Tetragonal Nb3Ru4Ir from first principles

Nb3Ru4Ir was derived from Nb3Ru4Cu (I4/mmm; itself a constructed crystal) by replacing Cu by Ir.

Method
r2SCAN: meta-GGA DFT (our DFT code), gave the structure
HSE06: hybrid DFT (our DFT code), relaxed for itself
PBEsol: plane-wave DFT (our DFT code), relaxed for itself

Computing times, on virtual CPUs of a shared AMD EPYC server
Method | k-points | One run
r2SCAN (our DFT code) | 9×9×9 | 59 s on 1 CPU
PBEsol (our DFT code) | 9×9×9 | 33 s on 1 CPU
r2SCAN+SOC (our DFT code) | 9×9×9 | 77 s on 16 CPUs
HISS (our DFT code) | 7×7×7 | 46 s on 8 CPUs
HSE06 (our DFT code) | 7×7×7 | 36 s on 8 CPUs
One run is the wall time to compute the 8-atom cell from scratch, at fixed geometry with those k-points, plus any analysis of its bands, orbitals and charges, which differs between methods.

The cell's proportions changed by 42% as it relaxed. HSE06 tends to make a metal's bands too wide and its moments too large, so a GGA is often nearer to measurement. The density of states is a broadened average over interpolated bands, and can be 20% or more from the value at the Fermi level itself.

Structure
data_Nb3Ru4Ir
_symmetry_space_group_name_H-M 'I4/mmm'
_symmetry_Int_Tables_number 139
_cell_length_a 3.954
_cell_length_b 3.954
_cell_length_c 15.597
_cell_angle_alpha 90
_cell_angle_beta 90
_cell_angle_gamma 90
loop_
_atom_site_label
_atom_site_fract_x
_atom_site_fract_y
_atom_site_fract_z
Ir1 0 0 0.5
Nb1 0 0 0
Nb2 0 0 0.2355
Ru1 0 0.5 0.1214

Stability
At 0 K, PBEsol finds an imaginary vibration in a supercell of 512 atoms, which may only come from too few k-points, though PBEsol in the program GPAW finds no imaginary vibration at the zone centre.

Properties
Property | Method and value
Formation energy (eV/atom) | r2SCAN gives −0.195, HSE06 gives −0.258, PBEsol gives −0.164
Volume per atom (Å³) | r2SCAN gives 15.24, HSE06 gives 15.12, PBEsol gives 14.95
Bulk modulus (GPa) | PBEsol gives 265
Density of states at E_F (states/eV per atom) | r2SCAN gives 0.99, HSE06 gives 0.61, PBEsol gives 1.08
Shear modulus (GPa) | PBEsol gives 101

It has no band gap in r2SCAN, and the states at the Fermi level are mainly Ru d and Nb d. It has none in HISS or HSE06 either. The machine-learned potential SevenNet-0 disagrees on the shear modulus, giving 20 GPa.